Relaxed structures: amorphous SiO2/HfO2 with an oxide layer of 75% La and 25% Ce

Each slab has the added oxide between SiO2 below and HfO2 above. Learned potentials melted, quenched and relaxed it. DFT then relaxed only its middle, for up to 12 steps.

A slab (Ce2Hf24La6O109Si24), relaxed in r2SCAN:
165
Lattice="10.5 0 0 0 10.5 0 0 0 30" pbc="T T F"
O 8.34 2.939 5.356
O 9.342 5.638 5.595
O 2.795 9.296 5.786
O 4.373 0.968 5.944
O 0.24 7.899 5.92
O 0.444 3.66 5.954
Si 9.357 4.074 6.042
O 2.63 5.498 6.06
O 7.881 7.636 6.316
O 5.598 9.187 6.366
O 5.832 3.13 6.484
Si 9.432 7.019 6.463
Si 4.148 9.952 6.491
O 2.979 3.093 6.561
Si 1.805 4.212 6.686
O 5.072 6.774 6.654
Si 1.552 8.604 6.659
Si 4.413 2.364 6.792
Si 7.42 2.819 6.764
Si 6.339 7.835 6.93
Si 3.541 6.37 7.109
O 8.438 3.956 7.44
O 2.469 7.542 7.523
O 0.802 9.751 7.522
O 7.462 1.465 7.697
O 9.897 6.681 8.003
O 1.189 4.68 8.143
O 3.784 10.035 8.084
O 4.423 2.023 8.381
O 3.766 5.393 8.383
O 6.7 7.83 8.508
O 9.77 1.144 8.748
Si 0.62 0.262 8.762
O 1.883 1.278 8.762
Si 3.447 0.871 8.945
Si 0.252 5.694 9.004
Si 8.202 1.289 9.152
O 5.99 4.327 9.378
O 7.7 10.204 9.632
Si 4.512 4.976 9.722
O 1.09 6.837 9.879
Si 7.119 8.635 9.89
O 9.666 5.144 10.045
O 0.804 9.67 10.018
O 7.927 2.513 10.159
O 3.791 1.077 10.539
O 3.658 3.81 10.459
O 8.157 7.498 10.537
Si 6.845 3.68 10.584
O 4.728 6.307 10.568
Si 1.438 8.253 10.63
O 3.065 8.432 10.622
O 5.759 8.685 10.794
Si 8.727 6.047 11.059
Si 4.451 7.779 11.214
Si 4.162 2.498 11.307
O 7.587 4.891 11.367
O 5.794 2.852 11.531
O 0.892 8.187 12.173
O 9.559 6.33 12.409
O 4.21 7.465 12.749
O 3.545 2.483 12.765
O 7.838 0.141 12.921
Si 0.309 7.047 13.243
O 4.549 10.271 13.223
La 8.542 2.21 13.416
La 2.378 0.384 13.572
O 0.548 2.085 13.706
O 1.452 6.214 13.931
O 6.949 4.287 14.025
Hf 6.311 10.155 14.014
O 6.294 7.957 14.219
Ce 4.98 3.428 14.35
Si 4.796 7.312 14.268
O 9.572 4.508 14.449
O 6.363 1.746 14.487
O 9.901 7.701 14.49
O 4.69 5.718 14.7
Ce 8.022 5.804 14.965
O 0.901 9.773 15.217
Hf 0.407 3.162 15.341
O 3.764 8.021 15.305
O 2.561 3.635 15.439
O 3.357 0.875 15.605
O 9.158 2.161 15.675
Si 10.463 8.605 15.774
O 6.819 10.129 16.024
La 2.489 5.954 16.074
O 5.14 3.157 16.495
O 6.663 6.813 16.739
O 0.359 4.871 16.792
O 1.017 7.807 16.819
O 9.212 8.683 16.828
La 7.316 1.815 16.946
O 8.169 4.694 16.912
La 2.972 9.502 16.938
Hf 3.201 2.375 16.981
O 1.116 2.114 17.091
Hf 6.911 8.63 17.328
Si 9.567 4.879 17.749
La 5.632 5 18.139
O 5.153 9.296 18.103
O 3.831 6.659 18.25
O 8.875 0.513 18.443
O 3.533 0.89 18.372
O 3.412 3.806 18.414
O 9.46 6.33 18.554
O 0.923 10.085 18.606
O 9.581 3.512 18.691
Hf 0.029 8.318 18.682
Hf 0.202 1.509 18.756
O 6.829 3.018 18.969
O 7.65 8.419 19.214
O 1.452 7.365 19.588
Hf 4.646 10.414 19.776
O 6.498 0.371 19.956
O 6.973 5.388 20.04
O 1.397 2.342 20.051
Hf 3.266 6.938 20.11
Hf 8.288 10.312 20.219
Hf 3.108 3.189 20.299
Hf 8.206 3.501 20.267
Hf 8.329 6.731 20.305
O 9.593 8.618 20.65
O 9.241 1.662 20.687
O 3.945 5.107 20.714
O 4.223 8.629 20.682
O 4.299 1.712 20.785
O 9.426 5.112 20.835
O 2.965 3.393 22.407
O 8.216 3.392 22.398
O 2.966 6.892 22.409
O 8.217 6.892 22.398
O 2.965 10.394 22.409
O 8.216 10.393 22.398
O 0.243 3.389 22.598
O 5.491 3.388 22.603
O 0.244 6.89 22.596
O 5.491 6.887 22.601
O 0.242 10.388 22.599
O 5.491 10.388 22.603
Hf 4.378 1.639 22.895
Hf 9.63 1.639 22.883
Hf 4.378 5.138 22.894
Hf 9.63 5.139 22.883
Hf 4.379 8.638 22.893
Hf 9.63 8.638 22.882
Hf 1.713 3.388 23.991
Hf 6.967 3.387 23.985
Hf 1.712 6.888 23.99
Hf 6.966 6.887 23.984
Hf 1.713 10.387 23.991
Hf 6.967 10.387 23.985
O 0.566 1.638 24.411
O 3.007 1.641 24.367
O 5.82 1.637 24.416
O 8.26 1.641 24.355
O 0.566 5.139 24.412
O 3.007 5.138 24.366
O 5.82 5.138 24.416
O 8.259 5.14 24.353
O 0.565 8.637 24.413
O 3.007 8.64 24.364
O 5.819 8.637 24.416
O 8.259 8.64 24.352

A slab (Ce2Hf24La6O109Si24), relaxed in r2SCAN:
165
Lattice="10.5 0 0 0 10.5 0 0 0 29" pbc="T T F"
O 6.88 1.986 5.143
O 9.453 3.037 5.132
O 0.9 5.006 5.236
O 8.8 5.603 5.357
O 7.811 8.13 5.378
O 8.746 0.333 5.516
O 3.539 5.602 5.534
O 6.226 5.941 5.636
Si 8.409 1.913 5.718
O 1.839 7.519 5.746
O 4.389 0.881 5.795
O 4.967 3.49 5.841
Si 9.922 4.499 5.752
Si 2.026 5.938 6
Si 7.684 6.596 5.979
O 2.057 10.131 6.047
Si 5.539 1.998 6.065
O 10.185 8.838 6.065
Si 8.664 9.329 6.126
Si 4.941 5.082 6.152
Si 1.22 8.806 6.489
Si 3.386 0.126 6.836
O 8.416 2.32 7.29
O 10.035 4.465 7.381
O 3.985 9.291 7.522
O 5.978 1.661 7.611
O 1.813 5.718 7.6
O 7.998 6.759 7.593
O 8.048 9.364 7.646
O 4.933 5.23 7.756
O 3.024 1.074 8.08
O 1.264 8.725 8.111
O 1.68 3.224 8.178
Si 0.859 4.606 8.295
O 5.887 7.891 8.305
Si 7.259 2.281 8.405
Si 7.469 8.053 8.445
O 6.808 3.746 8.825
Si 4.512 8.521 8.823
Si 2.854 2.38 8.989
Si 5.345 4.396 9.053
O 4.156 3.312 9.208
O 10.351 0.314 9.28
Si 0.718 9.441 9.504
O 3.634 7.373 9.582
O 7.94 1.559 9.675
O 0.473 5.078 9.73
O 4.55 9.802 9.927
O 7.766 7.91 10.009
Si 9.427 1.198 10.319
O 2.791 1.624 10.447
O 5.656 5.212 10.396
O 10.187 8.541 10.388
O 1.987 9.694 10.473
O 10.327 2.512 10.713
Si 3.347 0.053 10.8
Si 3.158 7.074 11.143
Si 8.953 7.786 11.09
Si 0.537 5.71 11.176
O 1.537 6.947 11.253
O 9.513 6.266 11.426
O 8.998 0.554 11.707
O 3.54 5.574 11.669
Si 5.066 5.083 11.916
O 3.782 8.127 12.131
Si 10.41 3.118 12.246
O 0.814 4.507 12.211
O 3.839 0.291 12.312
O 4.985 3.562 12.47
O 8.338 8.12 12.537
O 8.898 3.63 12.582
O 5.972 6.053 12.844
La 6.994 2.282 12.935
La 5.668 8.588 13.222
O 0.631 2.181 13.335
O 6.752 0.111 13.46
La 3.184 2.151 13.492
Ce 8.336 5.615 13.685
La 9.345 10 13.712
O 7.071 4.181 14.524
O 8.387 1.502 14.941
O 5.105 1.921 15.045
O 9.851 4.843 15.141
O 7.28 6.804 15.116
O 0.485 10.311 15.205
O 5.182 9.478 15.348
Hf 6.739 0.445 15.562
O 8.014 9.356 15.609
O 2.522 2.26 15.739
O 10.329 7.385 15.741
La 0.059 2.172 15.908
Ce 5.658 5.235 15.874
O 3.847 6.168 16.021
Si 10.298 5.84 16.346
O 2.532 8.56 16.556
Hf 0.592 9.142 16.806
Hf 4.111 2.07 16.944
Hf 7.902 7.77 16.891
O 1.16 5.186 17.024
Hf 4.357 9.106 17.103
O 6.233 1.295 17.307
O 9.146 6.032 17.493
O 6.443 6.331 17.537
O 5.024 3.814 17.577
O 0.417 0.478 17.738
Hf 2.625 6.582 17.652
O 6.398 8.895 17.776
O 4.074 0.309 17.995
O 9.927 3.405 18.007
O 9.324 8.781 17.955
O 1.058 7.591 18.302
O 4.162 7.604 18.483
O 2.841 2.817 18.606
Hf 1.099 3.897 18.999
Hf 6.194 0.563 19.198
O 8.105 0.922 19.245
O 2.772 5.276 19.215
La 8.286 4.533 19.349
Hf 5.987 7.422 19.39
Hf 9.998 0.579 19.506
Hf 4.326 3.965 19.541
O 7.975 6.977 19.494
Hf 9.932 7.509 19.504
O 0.031 5.507 19.941
O 5.569 2.323 19.99
O 5.67 5.482 20.029
O 0.433 2.268 20.097
O 0.144 9.29 20.143
O 5.828 9.294 20.137
O 4.246 0.475 21.726
O 9.495 0.472 21.722
O 4.245 3.972 21.727
O 9.494 3.968 21.718
O 4.245 7.473 21.725
O 9.493 7.471 21.718
O 1.526 0.471 21.917
O 6.775 0.477 21.921
O 1.525 3.974 21.914
O 6.774 3.975 21.92
O 1.524 7.472 21.918
O 6.774 7.476 21.925
Hf 0.41 2.222 22.199
Hf 5.66 2.225 22.209
Hf 0.412 5.721 22.2
Hf 5.662 5.725 22.21
Hf 0.412 9.222 22.202
Hf 5.663 9.226 22.208
Hf 2.998 0.472 23.309
Hf 8.249 0.474 23.309
Hf 2.996 3.972 23.309
Hf 8.25 3.972 23.307
Hf 2.998 7.471 23.31
Hf 8.252 7.473 23.31
O 1.853 2.225 23.725
O 4.296 2.222 23.686
O 7.104 2.226 23.734
O 9.548 2.223 23.678
O 1.853 5.722 23.731
O 4.296 5.724 23.685
O 7.106 5.723 23.736
O 9.548 5.72 23.675
O 1.854 9.223 23.732
O 4.296 9.222 23.682
O 7.106 9.229 23.736
O 9.548 9.218 23.678

A slab (Ce2Hf24La6O109Si24), relaxed in r2SCAN:
165
Lattice="10.5 0 0 0 10.5 0 0 0 30" pbc="T T F"
O 8.882 0.385 5.196
O 0.942 1.291 5.29
O 3.593 0.827 5.423
O 0.524 9.231 5.419
O 6.196 0.616 5.508
O 0.556 6.672 5.65
Si 10.387 0.167 5.776
O 2.601 3.229 5.931
Si 7.65 1.052 6.042
Si 2.325 1.642 6.032
O 7.774 2.646 5.989
O 9.667 4.363 6.147
O 2.803 8.039 6.155
O 5.389 7.23 6.338
Si 1.197 8.036 6.271
Si 4.857 0.524 6.407
O 7.023 5.058 6.412
O 4.294 5.002 6.743
Si 0.125 5.529 6.717
Si 8.195 3.984 6.768
Si 5.708 5.776 7
Si 4.173 8.086 7.016
Si 2.924 4.26 7.146
O 4.696 9.592 7.108
O 10.269 0.291 7.386
O 1.544 5.079 7.377
O 7.701 0.554 7.594
O 2.305 1.253 7.635
O 4.858 1.587 7.665
O 9.619 6.216 7.811
O 0.794 8.129 7.869
O 8.791 8.791 8.291
Si 8.999 10.402 8.296
O 8.339 3.732 8.365
Si 3.509 1.893 8.542
O 3.883 7.493 8.509
Si 9.894 7.629 8.547
O 3.242 3.494 8.552
O 5.988 5.991 8.587
Si 5.032 6.888 9.553
O 8.925 0.405 9.806
O 3.552 1.33 10.043
Si 8.715 3.833 9.985
O 10.37 4.024 10.124
O 10.028 7.587 10.117
O 6.013 7.961 10.324
O 6.085 1.225 10.373
O 4.2 5.959 10.592
Si 7.658 0.96 10.678
O 8.031 5.06 10.751
O 8.235 2.486 10.874
O 4.885 3.437 11.017
Si 4.734 1.816 11.066
O 2.347 4 11.308
Si 0.806 4.552 11.365
Si 3.858 4.62 11.439
O 1.108 6.152 11.451
Si 0.364 7.585 11.484
O 7.421 10.097 11.644
Si 6.313 8.814 11.715
O 1.294 8.865 11.772
O 4.828 9.262 12.165
O 4.33 1.367 12.557
O 9.704 7.609 12.621
O 0.029 4.122 12.721
La 8.203 5.884 12.796
O 6.885 7.883 12.907
O 4.178 4.958 12.988
Ce 2.961 9.78 13.003
O 1.406 0.562 13.695
La 9.933 9.679 13.81
O 9.343 1.558 14.033
Ce 0.638 2.674 14.341
Si 3.742 5.402 14.498
O 2.071 5.514 14.502
O 1.312 8.205 14.557
La 5.369 1.654 14.737
O 4.333 6.844 14.854
O 4.077 10.058 14.89
O 7.201 0.119 14.977
O 10.018 6.14 14.985
O 7.422 6.329 15.079
Si 1.106 6.703 15.119
La 5.964 8.316 15.267
O 4.226 4.165 15.449
O 2.228 2.455 15.666
Hf 8.527 1.374 15.948
Si 8.742 6.631 15.925
O 10.339 0.143 16.119
O 8.879 8.257 16.092
O 9.791 3.122 16.206
O 6.975 2.465 16.465
La 2.493 0.004 16.74
O 1.271 6.655 16.716
O 4.537 1.609 16.849
Hf 3.442 3.289 17.151
O 8.688 5.943 17.39
Hf 9.591 9.434 17.576
O 8.162 0.352 17.735
O 3.712 8.522 17.706
Hf 9.564 4.19 17.888
O 3.418 5.294 17.976
O 1.05 9.074 18.143
O 2.269 1.911 18.195
Hf 2.394 7.119 18.233
O 6.413 7.465 18.181
Hf 6.348 1.701 18.329
O 5.141 3.37 18.583
O 0.873 4.337 18.586
O 5.47 10.478 18.733
O 8.51 2.828 18.831
O 9.171 8.321 19.216
Hf 5.169 8.63 19.216
Hf 4.548 4.962 19.628
Hf 7.832 6.872 19.578
O 10.401 0.752 19.828
O 9.312 5.422 19.86
O 1.299 6.907 19.921
O 3.917 6.962 19.931
Hf 1.667 1.85 20.042
O 2.947 3.687 20.324
O 6.483 5.399 20.34
O 2.518 0.041 20.381
O 6.88 1.706 20.395
Hf 0.646 5.039 20.455
O 6.81 8.444 20.502
La 0.482 9.051 20.538
Hf 8.938 1.959 20.589
O 0.159 3.101 20.86
O 4.556 8.818 21.51
O 4.553 1.726 21.639
O 4.473 5.204 21.765
O 8.238 0.202 21.975
O 8.079 3.351 22.023
O 8.069 6.9 22.029
Hf 3.573 0.018 22.14
O 1.993 5.384 22.137
O 2.132 1.792 22.19
Hf 3.596 7.046 22.154
O 2.148 8.655 22.216
Hf 3.632 3.399 22.264
Hf 6.507 1.74 22.431
Hf 6.506 5.244 22.431
Hf 6.506 8.741 22.434
O 5.618 3.491 23.049
O 10.092 1.731 23.088
O 10.091 5.237 23.09
O 5.616 6.991 23.058
O 10.09 8.735 23.099
O 5.616 10.491 23.056
Hf 9.03 3.489 23.791
Hf 9.028 6.989 23.8
Hf 9.028 10.489 23.804
Hf 1.342 1.736 24.024
O 2.671 3.491 23.976
Hf 1.343 5.238 24.026
O 2.673 6.989 23.987
Hf 1.343 8.735 24.029
O 2.669 10.487 23.977
O 7.812 5.233 24.146
O 7.814 1.739 24.151
O 7.812 8.735 24.157
O 0.303 3.484 24.864
O 0.302 6.984 24.871
O 0.303 10.489 24.873

A slab (Ce2Hf24La6O109Si24), relaxed in r2SCAN:
165
Lattice="10.5 0 0 0 10.5 0 0 0 30" pbc="T T F"
O 8.595 2.858 5.405
O 0.786 3.398 5.581
O 10.207 0.818 5.67
O 5.875 2.416 5.727
O 2.65 5.409 5.744
O 3.262 2.797 5.88
O 1.741 9.798 5.946
Si 10.053 2.413 6.008
O 3.583 8.041 5.954
O 4.184 0.282 6.166
Si 7.246 3.088 6.306
Si 2.167 3.931 6.285
Si 4.482 1.883 6.411
O 9.866 8.601 6.364
O 5.073 6.066 6.518
Si 3.209 9.513 6.541
Si 0.245 10.005 6.48
O 7.181 4.684 6.589
Si 3.532 6.531 6.558
O 7.477 7.368 6.555
Si 6.567 6.095 7.092
Si 8.673 8.107 7.388
O 10.048 2.59 7.618
O 7.49 2.323 7.716
O 2.063 4.099 7.919
O 4.572 2.184 8
O 2.935 6.519 8.078
O 3.147 9.309 8.143
O 0.291 10.341 8.07
O 8.343 9.506 8.182
Si 8.811 2.454 8.638
O 6.499 6.269 8.713
O 8.938 7.068 8.657
Si 2.335 5.307 8.99
Si 9.527 10.202 9.08
Si 4.113 2.586 9.495
O 9.009 1.153 9.563
O 8.779 3.752 9.596
Si 7.612 6.935 9.67
Si 3.228 10.017 9.687
O 3.231 1.183 9.839
O 3.454 4.121 9.798
O 1.218 5.76 9.977
O 5.599 2.572 10.2
O 6.915 8.239 10.328
O 9.846 9.428 10.445
O 4.606 9.518 10.391
O 1.975 9.415 10.582
O 7.958 5.954 10.869
Si 8.592 4.488 11.024
Si 5.485 8.365 11.136
O 4.636 7.004 11.23
Si 0.613 9.01 11.4
Si 0.751 5.863 11.535
Si 6.322 2.522 11.638
O 10.025 4.799 11.709
O 0.384 7.43 11.678
O 7.109 1.138 11.944
O 7.529 3.62 11.888
O 5.039 2.939 12.555
O 1.875 5.496 12.598
O 5.879 8.755 12.673
O 0.381 9.761 12.807
Ce 4.257 5.714 12.966
Ce 8.601 0.316 13.202
O 10.454 1.777 13.437
O 6.028 5.525 13.799
Si 4.379 2.66 14.029
O 8.182 8.65 14.121
Si 6.555 8.941 14.143
O 3.696 1.211 14.23
O 3.355 3.886 14.239
O 6.637 0.05 14.417
O 9.593 4.233 14.557
La 1.648 0.286 14.717
Si 9.957 2.681 14.69
O 3.217 6.709 14.752
O 8.59 1.834 15.03
O 5.642 2.69 15.025
La 1.4 5.118 15.003
O 5.74 8.229 15.317
La 7.21 4.347 15.428
O 0.567 2.494 15.898
O 3.261 9.301 16.182
La 5.129 0.726 16.293
Hf 4.138 7.492 16.352
O 0.146 9.682 16.375
O 4.894 5.443 16.535
La 9.006 7.787 16.489
O 0.22 6.246 16.605
O 2.311 0.81 16.996
O 3.857 2.71 16.973
O 7.569 5.995 17.128
La 8.957 0.964 17.22
Si 4.075 4.267 17.25
O 7.058 2.527 17.264
O 7.461 9.74 17.313
O 2.464 4.633 17.36
O 2.545 7.432 17.733
Hf 1.82 9.438 17.783
Hf 1.826 2.474 17.954
O 5.44 7.815 18.188
Hf 1.167 6.075 18.494
O 0.254 4.045 18.607
O 0.407 0.992 18.656
O 5.03 4.254 18.651
O 0.136 7.978 18.652
O 5.601 0.77 18.791
Hf 6.401 6.092 18.806
Hf 6.586 9.286 19.118
Hf 6.642 2.718 19.158
O 2.879 10.064 19.364
O 7.645 4.5 19.546
O 8.459 2.067 19.646
O 2.981 2.499 19.634
O 7.657 7.484 19.579
O 8.469 9.85 19.842
O 2.47 5.495 19.933
Hf 9.546 4.091 20.183
Hf 4.154 0.707 20.289
Hf 9.503 8 20.316
Hf 9.894 0.754 20.389
Hf 3.922 4.369 20.454
O 10.255 6.023 20.458
O 5.393 5.774 20.68
O 5.351 2.548 20.802
O 5.495 9.696 20.791
O 0.178 2.566 20.914
O 0.27 9.496 20.892
O 4.193 0.77 22.469
O 9.443 0.776 22.463
O 4.189 4.274 22.467
O 9.438 4.276 22.464
O 4.191 7.774 22.47
O 9.441 7.767 22.467
O 1.468 0.769 22.665
O 6.72 0.77 22.656
O 1.466 4.27 22.67
O 6.716 4.27 22.657
O 1.468 7.764 22.668
O 6.718 7.771 22.658
Hf 5.603 2.519 22.948
Hf 5.602 6.02 22.947
Hf 0.354 2.519 22.951
Hf 0.352 6.017 22.957
Hf 0.355 9.517 22.95
Hf 5.602 9.521 22.951
Hf 8.19 0.77 24.047
Hf 8.187 4.269 24.048
Hf 8.187 7.769 24.049
Hf 2.939 0.767 24.055
Hf 2.941 4.268 24.056
Hf 2.94 7.766 24.057
O 4.233 2.519 24.421
O 9.481 2.522 24.419
O 4.236 6.02 24.424
O 9.481 6.019 24.428
O 4.233 9.522 24.427
O 9.481 9.523 24.417
O 1.791 2.518 24.481
O 7.039 2.52 24.474
O 1.793 6.017 24.488
O 7.04 6.02 24.473
O 1.791 9.516 24.48
O 7.041 9.52 24.475

A slab (Ce2Hf24La6O109Si24), relaxed in r2SCAN:
165
Lattice="10.5 0 0 0 10.5 0 0 0 29" pbc="T T F"
O 2.804 2.815 5.025
O 8.186 3.61 5.006
O 4.209 0.537 5.236
O 5.684 2.677 5.173
O 0.268 4.088 5.346
O 9.304 6.249 5.263
O 7.726 0.898 5.39
O 0.856 7.983 5.448
Si 4.201 2.12 5.598
Si 7.235 2.443 5.681
Si 9.264 4.665 5.68
O 8.827 8.846 5.689
O 6.186 9.282 5.669
O 3.549 8.567 5.756
Si 1.425 3.113 5.917
Si 9.853 7.605 5.999
Si 4.667 9.713 6.057
Si 7.643 9.903 6.082
O 0.707 1.694 6.311
Si 2.077 8.446 6.431
O 1.689 9.894 7.036
O 4.124 2.274 7.204
O 8.797 4.752 7.234
O 7.365 2.613 7.303
O 1.978 3.761 7.302
Si 0.971 0.713 7.593
O 10.065 7.369 7.625
O 4.688 10.034 7.645
O 2.145 7.383 7.664
O 7.71 10.076 7.693
Si 2.926 2.761 8.171
Si 7.881 3.848 8.221
O 10.11 0.345 8.356
O 6.504 4.664 8.527
O 1.993 1.491 8.601
Si 0.854 7.152 8.629
Si 8.694 10.167 8.945
Si 4.421 10.326 9.168
O 3.463 3.67 9.372
O 0.888 5.74 9.425
O 5.22 6.912 9.424
O 2.958 9.827 9.544
O 8.655 3.524 9.589
Si 6.2 5.658 9.738
O 7.97 0.775 9.847
O 4.687 1.304 9.781
O 1.053 8.229 9.874
O 8.604 8.799 9.899
O 5.5 9.44 9.96
O 7.651 6.325 10.093
Si 5.067 8.032 10.597
Si 2.271 8.969 10.734
Si 3.878 4.128 10.851
O 5.327 4.849 10.864
Si 7.917 7.693 10.929
Si 1.08 5.339 10.995
Si 9.086 3.646 11.172
O 0.169 4.032 11.238
O 3.562 7.985 11.192
Si 7.845 1.046 11.408
Si 4.886 1.491 11.388
O 2.617 4.965 11.434
O 6.379 7.911 11.61
O 6.46 1.872 11.666
O 9.086 2.071 11.733
O 4.036 2.816 11.806
O 0.69 6.515 12.01
O 1.815 9.875 11.958
O 8.123 4.42 12.135
O 4.509 0.275 12.335
O 8.761 7.424 12.26
O 8.054 10.339 12.411
La 10.489 0.424 13.119
Si 10.156 7.169 13.089
O 0.067 8.626 13.607
O 1.776 1.721 13.662
La 6.878 3.344 13.871
Hf 3.244 0.389 13.96
O 4.809 4.671 13.984
La 6.725 9.104 14.045
La 2.686 3.822 14.435
O 10.182 6.289 14.433
O 3.976 1.98 14.982
O 9.067 2.909 14.999
O 4.922 10.183 15.007
O 7.385 5.287 15.137
O 2.433 9.447 15.116
O 5.108 7.485 15.245
O 10.124 0.14 15.381
O 7.091 1.004 15.382
O 8.17 8.362 15.526
Hf 5.397 5.431 15.759
La 0.201 8.489 15.939
Ce 9.333 4.809 15.979
O 5.865 3.377 16.179
O 0.956 4.454 16.349
Hf 4.052 8.832 16.3
Hf 5.447 1.473 16.431
O 3.54 4.928 16.398
Ce 8.959 1.336 16.657
O 2.663 7.738 17.346
Hf 7.406 7.949 17.34
O 3.78 0.298 17.365
O 5.832 9.209 17.426
O 5.982 6.38 17.531
O 9.138 6.656 17.465
O 8.71 3.288 17.722
Hf 2.279 4.698 17.892
O 8.8 9.588 17.909
O 0.374 0.937 18.135
O 6.538 1.587 18.301
O 2.496 2.853 18.339
Hf 2.464 0.911 18.677
O 0.935 6.111 18.952
O 3.602 5.73 19.186
O 1.505 9.43 19.178
Hf 2.402 7.572 19.283
Hf 7.672 3.037 19.446
Hf 9.466 6.415 19.415
O 7.274 7.514 19.354
Hf 9.999 10.133 19.415
Hf 5.618 6.247 19.508
O 6.239 4.423 19.642
La 5.844 10.162 19.613
O 8.81 1.209 20.028
O 4.23 8.145 19.993
O 3.884 0.939 20.059
O 8.963 4.618 20.063
O 9.688 8.229 20.138
O 2.36 2.936 21.696
O 7.611 2.944 21.699
O 2.365 6.442 21.695
O 7.613 6.441 21.701
O 2.363 9.947 21.699
O 7.614 9.941 21.7
O 4.888 2.939 21.893
O 10.138 2.942 21.895
O 4.891 6.442 21.896
O 10.141 6.44 21.889
O 4.893 9.942 21.89
O 10.14 9.941 21.897
Hf 3.774 1.19 22.183
Hf 9.026 1.191 22.183
Hf 3.778 4.69 22.179
Hf 9.024 4.691 22.184
Hf 3.779 8.192 22.181
Hf 9.027 8.19 22.184
Hf 1.112 2.94 23.282
Hf 6.359 2.94 23.283
Hf 1.113 6.439 23.278
Hf 6.363 6.44 23.286
Hf 1.113 9.941 23.285
Hf 6.362 9.941 23.283
O 2.407 4.69 23.649
O 2.405 1.192 23.659
O 5.213 1.19 23.709
O 7.654 1.193 23.654
O 10.464 1.191 23.711
O 5.214 4.69 23.708
O 7.656 4.692 23.659
O 10.466 4.693 23.709
O 2.407 8.193 23.651
O 5.215 8.194 23.711
O 7.657 8.191 23.657
O 10.466 8.188 23.709

A slab (Ce2Hf24La6O109Si24), relaxed in r2SCAN:
165
Lattice="10.5 0 0 0 10.5 0 0 0 29" pbc="T T F"
O 7.322 1.73 5.124
O 6.641 9.567 5.203
O 9.236 10.458 5.232
O 0.609 8.67 5.348
O 7.77 4.581 5.441
O 7.495 7.1 5.39
O 1.306 0.767 5.592
Si 7.697 0.242 5.676
O 10.034 6.24 5.655
O 2.22 6.694 5.849
O 4.83 7.526 5.791
Si 6.352 8.117 5.936
Si 0.179 10.134 5.887
Si 7.357 3.101 6.03
Si 8.454 5.959 6.032
O 3.028 2.708 6.062
Si 0.727 7.261 6.149
O 4.219 4.967 6.152
Si 3.73 6.478 6.416
O 5.844 3.1 6.647
Si 1.938 1.7 6.764
Si 4.263 3.494 6.818
O 8.655 2.882 6.959
O 7.672 0.173 7.31
O 6.643 8.289 7.518
O 0.143 10.117 7.517
O 0.671 2.4 7.565
O 8.443 6.073 7.665
O 0.541 7.594 7.75
O 2.887 0.908 7.851
O 3.634 6.554 8.013
Si 9.725 2.888 8.146
Si 7.491 9.409 8.319
O 3.903 3.24 8.411
Si 0.024 8.908 8.598
O 3.788 9.139 8.638
O 8.896 8.742 8.733
O 10.012 4.357 8.781
Si 3.496 0.148 9.113
Si 9.241 5.758 9.089
Si 3.796 7.614 9.194
O 8.99 2.018 9.344
O 4.819 1.036 9.431
Si 4.812 2.631 9.66
O 6.692 9.603 9.714
O 10.443 6.571 9.882
O 5.188 7.387 9.978
O 0.613 9.332 9.983
O 6.396 2.836 10.13
O 8.077 5.918 10.216
O 2.554 7.377 10.155
O 2.836 0.116 10.62
Si 7.932 2.251 10.605
Si 1.329 6.508 10.705
O 1.232 2.4 10.806
O 3.843 3.258 10.848
O 1.849 4.996 10.796
Si 5.993 8.571 10.75
Si 2.202 3.515 11.325
La 0.168 0.505 11.473
O 8.105 0.941 11.526
O 8.594 3.437 11.494
Si 7.901 6.465 11.744
O 7.042 7.833 11.729
O 4.928 9.355 11.665
Si 3.715 10.389 11.996
O 1.188 7.148 12.201
O 4.356 1.235 12.629
O 7.259 5.264 12.623
O 9.236 6.779 12.559
O 2.388 3.576 12.945
Ce 4.813 3.596 13.015
Si 8.212 3.95 12.995
O 9.983 9.275 13.008
Si 10.409 7.724 13.106
O 2.777 9.782 13.164
O 7.07 2.963 13.649
O 4.54 5.467 13.623
O 9.507 4.115 13.914
La 7.979 0.46 14.055
O 10.471 1.193 14.13
La 2.932 7.063 14.192
O 0.586 7.583 14.562
O 5.928 10.333 14.747
Ce 4.093 0.479 14.902
O 4.571 2.716 14.94
La 0.904 3.264 14.89
La 0.554 9.87 15.418
O 3.112 8.938 15.745
O 2.378 5.54 15.806
O 8.645 9.342 15.846
O 2.226 1.328 15.985
O 7.989 1.854 16.029
La 6.447 3.62 16.029
O 7.672 5.448 16.099
O 4.452 0.42 17.429
O 1.589 3.516 17.426
O 4.462 6.852 17.51
O 9.976 0.269 17.575
O 9.801 7.198 17.568
Hf 3.585 8.824 17.65
O 4.156 3.652 17.674
Hf 2.914 5.425 17.658
Hf 8.325 8.921 17.709
Hf 2.909 1.871 17.837
O 9.344 3.663 17.782
Hf 8.477 5.609 17.822
Hf 8.515 1.739 17.897
O 6.075 8.914 17.864
O 2.1 7.513 18.157
O 2.146 10.21 18.287
O 6.613 2.268 18.409
O 6.665 5.026 18.61
O 7.709 0.038 18.816
O 7.656 7.272 18.794
Hf 5.717 0.16 19.04
Hf 0.429 3.651 19.146
Hf 5.712 7.07 19.098
O 1.61 5.311 19.233
Hf 0.458 7.07 19.206
Hf 0.524 0.227 19.287
Hf 5.389 3.656 19.285
O 1.652 1.973 19.41
O 9.996 8.914 19.636
O 4.393 1.816 19.678
O 9.668 1.89 19.708
O 4.39 5.438 19.728
O 9.671 5.417 19.691
O 4.496 8.897 19.677
O 5.644 0.142 21.345
O 5.642 3.645 21.345
O 5.643 7.141 21.343
O 0.395 0.142 21.355
O 0.394 3.64 21.352
O 0.395 7.146 21.35
O 3.116 0.146 21.537
O 8.369 0.143 21.545
O 3.113 3.643 21.536
O 8.367 3.644 21.544
O 3.117 7.144 21.544
O 8.366 7.146 21.539
Hf 4.233 1.895 21.824
Hf 9.484 1.894 21.836
Hf 4.23 5.393 21.826
Hf 9.48 5.396 21.83
Hf 4.233 8.895 21.824
Hf 9.485 8.893 21.835
Hf 1.651 0.142 22.936
Hf 6.896 0.142 22.931
Hf 1.646 3.641 22.934
Hf 6.894 3.643 22.931
Hf 1.646 7.143 22.935
Hf 6.893 7.143 22.929
O 0.352 1.894 23.312
O 5.6 1.896 23.298
O 0.349 5.397 23.303
O 5.596 5.394 23.301
O 0.354 8.892 23.31
O 5.601 8.894 23.299
O 2.796 1.893 23.353
O 8.041 1.893 23.357
O 2.791 5.389 23.355
O 8.039 5.396 23.354
O 2.797 8.896 23.354
O 8.043 8.891 23.358
